Relaxed structures from a DFT study of Ti substituting for Al at the Σ5 (310)[001] symmetric tilt grain boundary in CsCl-type RuAl

They can include metastable forms and reference structures, such as a clean host or a free molecule. Learned potentials proposed many of the starting structures, and made any amorphous part.

A periodic cell (Al77Ru78Ti), relaxed in r2SCAN with the first 24 atoms held:
156
Lattice="8.9491 0 0 0 9.4332 0 0 0 25.0331" pbc="T T T"
Ru 1.492 8.683 0.612
Ru 4.475 8.683 0.612
Ru 7.458 8.683 0.612
Al 0 4.099 0.861
Al 2.983 4.099 0.861
Al 5.966 4.099 0.861
Ru 1.492 5.923 1.692
Ru 4.475 5.923 1.692
Ru 7.458 5.923 1.692
Al 0 0.98 1.961
Al 2.983 0.98 1.961
Al 5.966 0.98 1.961
Al 0 8.631 23.527
Al 2.983 8.631 23.527
Al 5.966 8.631 23.527
Ru 1.492 3.82 23.87
Ru 4.475 3.82 23.87
Ru 7.458 3.82 23.87
Al 0 1.786 24.472
Al 2.983 1.786 24.472
Al 5.966 1.786 24.472
Ru 0 6.539 24.729
Ru 2.983 6.539 24.729
Ru 5.966 6.539 24.729
Ru 1.492 2.958 2.539
Ru 4.475 2.959 2.537
Ru 7.458 2.958 2.539
Al 0 7.75 2.631
Al 2.984 7.749 2.632
Al 5.966 7.749 2.632
Al 0 4.809 3.619
Al 2.981 4.813 3.614
Al 5.969 4.813 3.614
Ru 1.492 0.1 3.683
Ru 4.475 0.101 3.683
Ru 7.457 0.1 3.683
Al 0 2.029 4.533
Al 2.984 2.031 4.53
Al 5.966 2.031 4.53
Ru 1.49 6.716 4.486
Ru 4.474 6.716 4.485
Ru 7.459 6.716 4.486
Ru 1.494 3.872 5.477
Ru 4.475 3.877 5.47
Ru 7.456 3.872 5.478
Al 0.001 8.55 5.543
Al 2.984 8.549 5.546
Al 5.966 8.549 5.546
Ru 1.497 1.042 6.421
Ru 4.476 1.042 6.421
Ru 7.454 1.042 6.421
Al 0.001 5.787 6.373
Al 2.982 5.788 6.369
Al 5.969 5.788 6.369
Al 0.002 2.901 7.358
Al 3.004 2.904 7.362
Al 5.948 2.904 7.362
Ru 1.494 7.618 7.408
Ru 4.475 7.616 7.404
Ru 7.457 7.618 7.408
Ru 1.493 4.815 8.247
Ru 4.476 4.822 8.241
Ru 7.46 4.815 8.247
Al 0.002 0.094 8.257
Al 3.005 0.103 8.287
Al 5.948 0.102 8.287
Ru 1.506 1.971 9.283
Ru 7.448 1.971 9.282
Al 0.002 6.595 9.296
Al 2.991 6.605 9.293
Al 5.961 6.605 9.292
Ru 4.477 1.992 9.374
Al 0.002 3.921 10.022
Al 2.985 3.945 10.016
Al 5.968 3.945 10.016
Ru 1.489 8.485 10.178
Ru 4.477 8.488 10.191
Ru 7.464 8.484 10.178
Al 2.98 0.812 11.02
Al 5.975 0.812 11.02
Ti 0.002 0.898 10.964
Ru 1.493 5.62 11.345
Ru 4.476 5.612 11.338
Ru 7.46 5.619 11.345
Al 0.002 7.643 11.968
Al 2.992 7.651 11.962
Al 5.961 7.651 11.962
Ru 3.03 2.905 12.224
Ru 5.921 2.904 12.223
Ru 0.001 2.912 12.257
Ru 4.478 0.734 13.147
Ru 1.496 0.755 13.149
Ru 7.459 0.757 13.15
Al 0.002 5.34 13.391
Al 2.993 5.341 13.382
Al 5.96 5.341 13.381
Ru 1.512 3.521 14.233
Ru 4.476 3.51 14.244
Ru 7.44 3.521 14.234
Al 2.983 8.447 14.49
Al 5.971 8.447 14.49
Al 0.002 8.457 14.485
Ru 1.494 6.476 15.071
Ru 4.477 6.474 15.078
Ru 7.46 6.475 15.071
Al 0.002 1.691 15.163
Al 2.984 1.677 15.164
Al 5.969 1.677 15.165
Al 0.002 4.625 16.147
Al 2.985 4.631 16.157
Al 5.968 4.631 16.157
Ru 1.492 9.33 16.217
Ru 4.477 9.328 16.215
Ru 7.462 9.33 16.217
Ru 1.495 2.719 17.015
Ru 4.477 2.716 17.015
Ru 7.459 2.719 17.016
Al 0.002 7.399 17.062
Al 2.983 7.401 17.066
Al 5.97 7.401 17.066
Ru 1.492 5.56 18.018
Ru 4.476 5.561 18.02
Ru 7.461 5.56 18.018
Al 0.002 0.883 18.075
Al 2.984 0.881 18.074
Al 5.968 0.881 18.074
Al 0.001 3.638 18.897
Al 2.984 3.639 18.897
Al 5.967 3.638 18.896
Ru 1.491 8.39 18.955
Ru 4.475 8.391 18.954
Ru 7.46 8.39 18.955
Ru 1.492 1.808 19.934
Ru 4.475 1.809 19.934
Ru 7.458 1.809 19.934
Al 0.001 6.543 19.917
Al 2.983 6.543 19.916
Al 5.968 6.543 19.916
Ru 1.492 4.608 20.765
Ru 4.475 4.608 20.765
Ru 7.458 4.608 20.765
Al 0.001 9.318 20.823
Al 2.983 9.318 20.822
Al 5.967 9.318 20.822
Al 0.001 2.826 21.821
Al 2.984 2.826 21.821
Al 5.966 2.826 21.821
Ru 1.492 7.448 21.874
Ru 4.475 7.449 21.872
Ru 7.458 7.448 21.874
Al 0 5.487 22.534
Al 2.984 5.487 22.534
Al 5.966 5.487 22.534
Ru 1.492 0.953 22.702
Ru 4.475 0.953 22.702
Ru 7.458 0.953 22.702

A slab (Al77Ru78Ti, net moment 4.2 μB), relaxed in r2SCAN with the first 24 atoms held:
156
Lattice="8.9491 0 0 0 9.4332 0 0 0 37.64" pbc="T T F"
Al 0.002 8.624 17.707
Al 2.985 8.624 17.707
Al 5.968 8.624 17.707
Ru 1.493 3.805 18.046
Ru 4.476 3.805 18.046
Ru 7.459 3.805 18.046
Al 0.002 1.776 18.647
Al 2.985 1.776 18.647
Al 5.968 1.776 18.647
Ru 0.002 6.536 18.913
Ru 2.985 6.536 18.913
Ru 5.968 6.536 18.913
Ru 1.493 8.679 19.827
Ru 4.476 8.679 19.827
Ru 7.459 8.679 19.827
Al 0.002 4.094 20.071
Al 2.985 4.094 20.071
Al 5.968 4.094 20.071
Ru 1.493 5.921 20.908
Ru 4.476 5.921 20.908
Ru 7.459 5.921 20.908
Al 0.002 0.979 21.171
Al 2.985 0.979 21.171
Al 5.968 0.979 21.171
Ru 0.005 2.753 6.495
Ru 2.987 2.753 6.495
Ru 5.97 2.753 6.495
Ru 1.496 0.965 7.484
Ru 4.479 0.965 7.484
Ru 7.462 0.965 7.483
Al 0.003 5.383 7.597
Al 2.986 5.383 7.596
Al 5.969 5.383 7.597
Ru 1.494 3.551 8.397
Ru 4.477 3.551 8.397
Ru 7.46 3.551 8.397
Al 0.003 8.408 8.424
Al 2.986 8.408 8.424
Al 5.969 8.408 8.424
Ru 1.495 6.485 9.228
Ru 4.478 6.485 9.228
Ru 7.461 6.485 9.228
Al 0.003 1.7 9.443
Al 2.986 1.7 9.443
Al 5.969 1.7 9.443
Al 0.003 4.644 10.338
Al 2.986 4.644 10.338
Al 5.969 4.644 10.338
Ru 1.495 9.274 10.314
Ru 4.478 9.274 10.314
Ru 7.461 9.275 10.314
Ru 1.494 2.732 11.223
Ru 4.477 2.732 11.223
Ru 7.46 2.732 11.223
Al 0.003 7.4 11.211
Al 2.986 7.4 11.211
Al 5.969 7.4 11.211
Al 0.003 0.842 12.195
Al 2.986 0.842 12.195
Al 5.969 0.842 12.195
Ru 1.494 5.555 12.201
Ru 4.477 5.555 12.201
Ru 7.46 5.555 12.201
Al 0.002 3.637 13.101
Al 2.985 3.637 13.101
Al 5.968 3.637 13.101
Ru 1.494 8.379 13.116
Ru 4.477 8.379 13.116
Ru 7.46 8.379 13.116
Ru 1.493 1.782 14.085
Ru 4.476 1.782 14.085
Ru 7.459 1.782 14.085
Al 0.002 6.535 14.093
Al 2.985 6.535 14.093
Al 5.968 6.535 14.093
Ru 1.493 4.601 14.955
Ru 4.476 4.601 14.955
Ru 7.459 4.601 14.955
Al 0.002 9.305 14.993
Al 2.985 9.305 14.993
Al 5.968 9.305 14.993
Al 0.002 2.808 15.983
Al 2.985 2.809 15.983
Al 5.968 2.809 15.983
Ru 1.493 7.439 16.049
Ru 4.476 7.439 16.049
Ru 7.459 7.439 16.049
Al 0.002 5.479 16.721
Al 2.985 5.479 16.721
Al 5.968 5.479 16.721
Ru 1.494 0.942 16.872
Ru 4.476 0.942 16.872
Ru 7.46 0.942 16.872
Ru 1.493 2.959 21.76
Ru 4.476 2.959 21.757
Ru 7.46 2.959 21.76
Al 0.001 7.743 21.86
Al 2.983 7.744 21.858
Al 5.969 7.744 21.858
Al 0.002 4.816 22.831
Al 2.983 4.815 22.835
Al 5.969 4.815 22.834
Ru 1.493 0.104 22.895
Ru 4.476 0.106 22.89
Ru 7.459 0.104 22.895
Ru 1.491 6.715 23.723
Ru 4.476 6.713 23.716
Ru 7.46 6.715 23.723
Al 0.002 2.023 23.759
Al 2.983 2.024 23.755
Al 5.97 2.023 23.756
Ru 1.492 3.872 24.7
Ru 4.476 3.867 24.693
Ru 7.461 3.872 24.7
Al 0.002 8.566 24.748
Al 2.998 8.563 24.741
Al 5.956 8.563 24.741
Al 0.002 5.785 25.609
Al 2.993 5.78 25.604
Al 5.961 5.781 25.604
Ru 1.496 1.035 25.658
Ru 4.477 1.033 25.653
Ru 7.459 1.035 25.659
Al 0.003 2.896 26.596
Al 2.997 2.895 26.588
Al 5.956 2.895 26.587
Ru 1.507 7.649 26.599
Ru 4.477 7.635 26.622
Ru 7.447 7.649 26.599
Ru 1.501 4.785 27.46
Ru 4.478 4.812 27.465
Ru 7.453 4.784 27.461
Al 0.003 0.089 27.553
Al 2.991 0.096 27.551
Al 5.965 0.096 27.551
Ti 0.003 6.621 28.439
Al 2.981 6.651 28.476
Al 5.974 6.651 28.476
Ru 1.498 2.016 28.563
Ru 4.478 2.013 28.552
Ru 7.459 2.017 28.564
Al 2.999 3.897 29.339
Al 5.955 3.897 29.341
Al 0.004 3.886 29.36
Ru 1.502 8.566 29.51
Ru 4.478 8.561 29.502
Ru 7.454 8.565 29.509
Al 0.002 0.949 30.188
Al 2.995 0.957 30.185
Al 5.961 0.956 30.186
Ru 4.478 5.678 30.345
Ru 1.502 5.659 30.369
Ru 7.454 5.658 30.369
Al 0.003 7.444 31.161
Al 2.995 7.448 31.152
Al 5.959 7.447 31.152

A slab (Al77Ru78Ti, net moment 4.3 μB), relaxed in r2SCAN with the first 24 atoms held:
156
Lattice="8.9491 0 0 0 9.4332 0 0 0 37.64" pbc="T T F"
Al 0.002 8.624 17.707
Al 2.985 8.624 17.707
Al 5.968 8.624 17.707
Ru 1.493 3.805 18.046
Ru 4.476 3.805 18.046
Ru 7.459 3.805 18.046
Al 0.002 1.776 18.647
Al 2.985 1.776 18.647
Al 5.968 1.776 18.647
Ru 0.002 6.536 18.913
Ru 2.985 6.536 18.913
Ru 5.968 6.536 18.913
Ru 1.493 8.679 19.827
Ru 4.476 8.679 19.827
Ru 7.459 8.679 19.827
Al 0.002 4.094 20.071
Al 2.985 4.094 20.071
Al 5.968 4.094 20.071
Ru 1.493 5.921 20.908
Ru 4.476 5.921 20.908
Ru 7.459 5.921 20.908
Al 0.002 0.979 21.171
Al 2.985 0.979 21.171
Al 5.968 0.979 21.171
Ru 0.003 2.751 6.478
Ru 2.998 2.756 6.474
Ru 5.958 2.756 6.474
Ru 1.497 0.962 7.469
Ru 4.478 0.973 7.472
Ru 7.458 0.962 7.469
Al 0.002 5.396 7.584
Al 2.986 5.405 7.585
Al 5.968 5.404 7.584
Ru 1.498 3.567 8.376
Ru 4.476 3.569 8.371
Ru 7.455 3.566 8.376
Al 0.003 8.397 8.402
Al 2.994 8.405 8.407
Al 5.959 8.405 8.406
Ru 1.495 6.493 9.22
Ru 4.477 6.486 9.228
Ru 7.459 6.493 9.22
Al 2.988 1.712 9.429
Al 5.965 1.712 9.429
Ti 0.003 1.678 9.475
Al 0.002 4.642 10.325
Al 2.985 4.645 10.326
Al 5.968 4.645 10.326
Ru 1.5 9.266 10.314
Ru 4.477 9.28 10.298
Ru 7.453 9.265 10.313
Ru 1.5 2.734 11.237
Ru 4.476 2.735 11.211
Ru 7.452 2.734 11.237
Al 0.002 7.392 11.21
Al 2.998 7.391 11.213
Al 5.955 7.391 11.213
Al 0.002 0.836 12.214
Al 2.998 0.84 12.196
Al 5.955 0.84 12.195
Ru 4.476 5.549 12.197
Ru 1.494 5.553 12.193
Ru 7.459 5.553 12.193
Al 0.002 3.645 13.107
Al 2.996 3.642 13.11
Al 5.956 3.642 13.11
Ru 1.496 8.38 13.11
Ru 4.476 8.377 13.116
Ru 7.457 8.38 13.11
Ru 1.496 1.785 14.083
Ru 4.476 1.783 14.088
Ru 7.456 1.785 14.083
Al 0.002 6.536 14.087
Al 2.984 6.534 14.09
Al 5.968 6.534 14.09
Ru 1.494 4.603 14.955
Ru 4.476 4.606 14.962
Ru 7.459 4.604 14.955
Al 0.002 9.306 14.992
Al 2.984 9.305 14.99
Al 5.968 9.305 14.991
Al 0.002 2.808 15.981
Al 2.985 2.81 15.985
Al 5.968 2.811 15.985
Ru 1.492 7.441 16.046
Ru 4.476 7.44 16.049
Ru 7.46 7.441 16.046
Al 0.002 5.48 16.72
Al 2.982 5.482 16.722
Al 5.97 5.482 16.722
Ru 1.494 0.943 16.872
Ru 4.476 0.942 16.872
Ru 7.459 0.943 16.872
Ru 1.493 2.96 21.758
Ru 4.476 2.96 21.757
Ru 7.46 2.96 21.757
Al 0.002 7.744 21.859
Al 2.985 7.744 21.86
Al 5.967 7.744 21.86
Al 0.002 4.818 22.831
Al 2.985 4.818 22.831
Al 5.968 4.818 22.831
Ru 1.493 0.104 22.896
Ru 4.476 0.104 22.896
Ru 7.459 0.104 22.896
Ru 1.493 6.716 23.721
Ru 4.476 6.716 23.721
Ru 7.459 6.716 23.721
Al 0.002 2.025 23.753
Al 2.985 2.025 23.753
Al 5.968 2.025 23.753
Ru 1.494 3.871 24.693
Ru 4.477 3.871 24.693
Ru 7.46 3.871 24.693
Al 0.002 8.561 24.753
Al 2.985 8.561 24.753
Al 5.968 8.561 24.753
Al 0.003 5.782 25.607
Al 2.986 5.782 25.607
Al 5.969 5.782 25.607
Ru 1.494 1.042 25.653
Ru 4.477 1.042 25.653
Ru 7.46 1.042 25.653
Al 0.003 2.914 26.589
Al 2.986 2.914 26.589
Al 5.969 2.914 26.589
Ru 1.494 7.639 26.611
Ru 4.477 7.639 26.611
Ru 7.46 7.639 26.611
Al 0.004 0.091 27.541
Al 2.987 0.091 27.541
Al 5.97 0.091 27.541
Ru 1.495 4.81 27.464
Ru 4.478 4.81 27.464
Ru 7.461 4.81 27.464
Ru 1.496 2.013 28.548
Ru 4.479 2.013 28.548
Ru 7.462 2.013 28.548
Al 0.003 6.653 28.464
Al 2.986 6.653 28.464
Al 5.969 6.653 28.464
Al 0.003 3.894 29.334
Al 2.986 3.894 29.334
Al 5.97 3.894 29.334
Ru 1.495 8.554 29.495
Ru 4.478 8.554 29.495
Ru 7.462 8.554 29.495
Al 0.003 0.944 30.169
Al 2.986 0.944 30.169
Al 5.969 0.944 30.169
Ru 1.496 5.667 30.341
Ru 4.479 5.667 30.341
Ru 7.462 5.667 30.341
Al 0.003 7.441 31.14
Al 2.986 7.441 31.14
Al 5.969 7.441 31.14

A slab (Al77Ru78Ti, net moment 2.3 μB), relaxed in r2SCAN with the first 24 atoms held:
156
Lattice="8.9491 0 0 0 9.4332 0 0 0 37.64" pbc="T T F"
Al 0.002 8.624 17.707
Al 2.985 8.624 17.707
Al 5.968 8.624 17.707
Ru 1.493 3.805 18.046
Ru 4.476 3.805 18.046
Ru 7.459 3.805 18.046
Al 0.002 1.776 18.647
Al 2.985 1.776 18.647
Al 5.968 1.776 18.647
Ru 0.002 6.536 18.913
Ru 2.985 6.536 18.913
Ru 5.968 6.536 18.913
Ru 1.493 8.679 19.827
Ru 4.476 8.679 19.827
Ru 7.459 8.679 19.827
Al 0.002 4.094 20.071
Al 2.985 4.094 20.071
Al 5.968 4.094 20.071
Ru 1.493 5.921 20.908
Ru 4.476 5.921 20.908
Ru 7.459 5.921 20.908
Al 0.002 0.979 21.171
Al 2.985 0.979 21.171
Al 5.968 0.979 21.171
Ru 0.002 2.767 6.469
Ru 3 2.765 6.497
Ru 5.956 2.767 6.498
Ru 1.501 0.981 7.5
Ru 4.479 0.96 7.48
Ru 7.455 0.981 7.5
Ti 0.002 5.421 7.566
Al 3.005 5.399 7.564
Al 5.949 5.399 7.563
Ru 1.477 3.584 8.386
Ru 4.477 3.562 8.394
Ru 7.478 3.585 8.387
Al 0.002 8.431 8.414
Al 2.984 8.411 8.415
Al 5.972 8.41 8.414
Ru 1.49 6.476 9.222
Ru 4.478 6.491 9.229
Ru 7.465 6.475 9.222
Al 0.002 1.707 9.438
Al 2.987 1.697 9.438
Al 5.967 1.696 9.438
Al 0.003 4.634 10.345
Al 2.995 4.637 10.34
Al 5.958 4.638 10.341
Ru 1.493 9.265 10.304
Ru 4.478 9.271 10.31
Ru 7.462 9.264 10.305
Ru 1.494 2.731 11.217
Ru 4.477 2.726 11.219
Ru 7.459 2.731 11.217
Al 0.002 7.404 11.225
Al 2.995 7.41 11.232
Al 5.959 7.409 11.232
Al 0.002 0.838 12.189
Al 2.985 0.838 12.191
Al 5.969 0.839 12.191
Ru 1.494 5.555 12.192
Ru 4.476 5.556 12.2
Ru 7.46 5.555 12.192
Al 0.002 3.636 13.099
Al 2.986 3.637 13.097
Al 5.966 3.637 13.097
Ru 1.494 8.379 13.119
Ru 4.477 8.384 13.127
Ru 7.459 8.379 13.119
Ru 1.493 1.783 14.082
Ru 4.476 1.782 14.084
Ru 7.46 1.783 14.083
Al 0.002 6.533 14.09
Al 2.985 6.534 14.092
Al 5.968 6.534 14.092
Ru 1.493 4.602 14.954
Ru 4.476 4.601 14.956
Ru 7.459 4.601 14.953
Al 0.002 9.306 14.992
Al 2.982 9.308 14.996
Al 5.971 9.308 14.996
Al 0.002 2.809 15.981
Al 2.985 2.809 15.982
Al 5.968 2.809 15.982
Ru 1.492 7.44 16.049
Ru 4.476 7.44 16.048
Ru 7.46 7.439 16.049
Al 0.002 5.479 16.72
Al 2.984 5.479 16.72
Al 5.969 5.479 16.72
Ru 1.493 0.943 16.873
Ru 4.476 0.942 16.873
Ru 7.46 0.943 16.873
Ru 1.493 2.96 21.758
Ru 4.476 2.959 21.757
Ru 7.46 2.96 21.758
Al 0.002 7.744 21.859
Al 2.985 7.744 21.859
Al 5.968 7.744 21.859
Al 0.002 4.818 22.831
Al 2.985 4.818 22.831
Al 5.968 4.818 22.831
Ru 1.493 0.104 22.896
Ru 4.476 0.104 22.896
Ru 7.459 0.104 22.896
Ru 1.493 6.716 23.721
Ru 4.476 6.716 23.721
Ru 7.459 6.716 23.721
Al 0.002 2.025 23.753
Al 2.985 2.025 23.753
Al 5.968 2.025 23.753
Ru 1.494 3.871 24.692
Ru 4.477 3.871 24.693
Ru 7.46 3.871 24.692
Al 0.002 8.561 24.753
Al 2.985 8.561 24.753
Al 5.968 8.561 24.753
Al 0.003 5.782 25.607
Al 2.986 5.782 25.607
Al 5.969 5.782 25.607
Ru 1.494 1.042 25.653
Ru 4.477 1.042 25.653
Ru 7.46 1.042 25.653
Al 0.003 2.914 26.588
Al 2.986 2.914 26.589
Al 5.969 2.914 26.589
Ru 1.494 7.639 26.611
Ru 4.477 7.639 26.611
Ru 7.46 7.639 26.611
Al 0.004 0.091 27.541
Al 2.987 0.091 27.541
Al 5.97 0.091 27.541
Ru 1.495 4.809 27.464
Ru 4.478 4.809 27.464
Ru 7.461 4.809 27.464
Ru 1.496 2.013 28.548
Ru 4.479 2.013 28.548
Ru 7.462 2.013 28.548
Al 0.003 6.653 28.464
Al 2.986 6.653 28.464
Al 5.969 6.653 28.464
Al 0.004 3.894 29.334
Al 2.986 3.894 29.334
Al 5.97 3.894 29.334
Ru 1.495 8.554 29.495
Ru 4.479 8.554 29.495
Ru 7.462 8.554 29.495
Al 0.003 0.944 30.169
Al 2.986 0.944 30.169
Al 5.97 0.944 30.169
Ru 1.496 5.667 30.341
Ru 4.479 5.667 30.341
Ru 7.462 5.667 30.341
Al 0.003 7.44 31.14
Al 2.986 7.44 31.14
Al 5.969 7.44 31.14

A slab (Al77Ru78Ti, net moment 3.9 μB), relaxed in r2SCAN with the first 24 atoms held:
156
Lattice="8.9491 0 0 0 9.4332 0 0 0 37.64" pbc="T T F"
Al 0.002 8.624 17.707
Al 2.985 8.624 17.707
Al 5.968 8.624 17.707
Ru 1.493 3.805 18.046
Ru 4.476 3.805 18.046
Ru 7.459 3.805 18.046
Al 0.002 1.776 18.647
Al 2.985 1.776 18.647
Al 5.968 1.776 18.647
Ru 0.002 6.536 18.913
Ru 2.985 6.536 18.913
Ru 5.968 6.536 18.913
Ru 1.493 8.679 19.827
Ru 4.476 8.679 19.827
Ru 7.459 8.679 19.827
Al 0.002 4.094 20.071
Al 2.985 4.094 20.071
Al 5.968 4.094 20.071
Ru 1.493 5.921 20.908
Ru 4.476 5.921 20.908
Ru 7.459 5.921 20.908
Al 0.002 0.979 21.171
Al 2.985 0.979 21.171
Al 5.968 0.979 21.171
Ru 0.004 2.758 6.497
Ru 3.014 2.8 6.479
Ru 5.943 2.799 6.479
Ru 1.53 0.999 7.482
Ru 4.479 1.004 7.476
Ru 7.427 0.998 7.484
Al 0.003 5.378 7.579
Al 2.993 5.386 7.583
Al 5.96 5.385 7.583
Ru 1.5 3.565 8.401
Ru 4.477 3.558 8.411
Ru 7.454 3.565 8.4
Ti 0.002 8.393 8.424
Al 3.003 8.409 8.385
Al 5.951 8.409 8.386
Ru 1.502 6.48 9.233
Ru 4.478 6.486 9.221
Ru 7.453 6.479 9.232
Al 0.003 1.717 9.428
Al 2.997 1.711 9.452
Al 5.957 1.711 9.453
Al 0.002 4.636 10.34
Al 2.995 4.636 10.349
Al 5.959 4.635 10.349
Ru 1.49 9.268 10.281
Ru 4.477 9.273 10.301
Ru 7.465 9.269 10.281
Ru 1.494 2.725 11.221
Ru 4.477 2.73 11.237
Ru 7.459 2.725 11.221
Al 0.002 7.399 11.213
Al 2.995 7.402 11.215
Al 5.959 7.403 11.215
Al 0.002 0.84 12.188
Al 2.991 0.841 12.2
Al 5.962 0.841 12.2
Ru 1.491 5.559 12.196
Ru 4.477 5.556 12.204
Ru 7.462 5.559 12.196
Al 0.002 3.636 13.098
Al 2.98 3.639 13.103
Al 5.973 3.639 13.104
Ru 1.49 8.38 13.105
Ru 4.476 8.379 13.118
Ru 7.463 8.38 13.106
Ru 1.493 1.779 14.083
Ru 4.476 1.784 14.09
Ru 7.46 1.779 14.083
Al 0.002 6.535 14.095
Al 2.983 6.536 14.092
Al 5.97 6.537 14.092
Ru 1.492 4.602 14.956
Ru 4.476 4.601 14.957
Ru 7.46 4.602 14.957
Al 0.002 9.305 14.99
Al 2.984 9.304 14.991
Al 5.969 9.304 14.991
Al 0.002 2.807 15.98
Al 2.982 2.81 15.984
Al 5.971 2.81 15.984
Ru 1.493 7.441 16.048
Ru 4.476 7.44 16.049
Ru 7.46 7.441 16.048
Al 0.002 5.48 16.721
Al 2.985 5.48 16.721
Al 5.968 5.48 16.721
Ru 1.493 0.942 16.872
Ru 4.476 0.943 16.872
Ru 7.46 0.942 16.873
Ru 1.493 2.96 21.758
Ru 4.476 2.959 21.757
Ru 7.46 2.96 21.758
Al 0.001 7.744 21.859
Al 2.985 7.744 21.859
Al 5.968 7.744 21.859
Al 0.002 4.818 22.831
Al 2.985 4.818 22.831
Al 5.968 4.818 22.831
Ru 1.493 0.104 22.896
Ru 4.476 0.104 22.896
Ru 7.459 0.104 22.896
Ru 1.493 6.716 23.72
Ru 4.476 6.716 23.72
Ru 7.459 6.716 23.721
Al 0.002 2.025 23.753
Al 2.985 2.025 23.753
Al 5.968 2.025 23.753
Ru 1.494 3.871 24.693
Ru 4.477 3.871 24.693
Ru 7.46 3.871 24.693
Al 0.002 8.561 24.753
Al 2.985 8.561 24.753
Al 5.968 8.561 24.753
Al 0.003 5.782 25.607
Al 2.986 5.782 25.607
Al 5.969 5.782 25.607
Ru 1.494 1.042 25.653
Ru 4.477 1.042 25.653
Ru 7.46 1.042 25.653
Al 0.003 2.914 26.589
Al 2.986 2.914 26.589
Al 5.969 2.914 26.589
Ru 1.494 7.639 26.611
Ru 4.477 7.639 26.611
Ru 7.46 7.639 26.611
Al 0.004 0.091 27.541
Al 2.987 0.091 27.541
Al 5.97 0.091 27.541
Ru 1.495 4.809 27.464
Ru 4.478 4.809 27.464
Ru 7.461 4.809 27.464
Ru 1.496 2.013 28.548
Ru 4.479 2.013 28.548
Ru 7.462 2.013 28.548
Al 0.003 6.653 28.464
Al 2.986 6.653 28.464
Al 5.969 6.653 28.464
Al 0.004 3.894 29.334
Al 2.987 3.894 29.334
Al 5.97 3.894 29.334
Ru 1.496 8.554 29.495
Ru 4.479 8.554 29.495
Ru 7.462 8.554 29.495
Al 0.003 0.944 30.169
Al 2.986 0.944 30.169
Al 5.97 0.944 30.169
Ru 1.496 5.667 30.341
Ru 4.479 5.667 30.341
Ru 7.462 5.667 30.341
Al 0.003 7.44 31.14
Al 2.986 7.44 31.14
Al 5.969 7.44 31.14
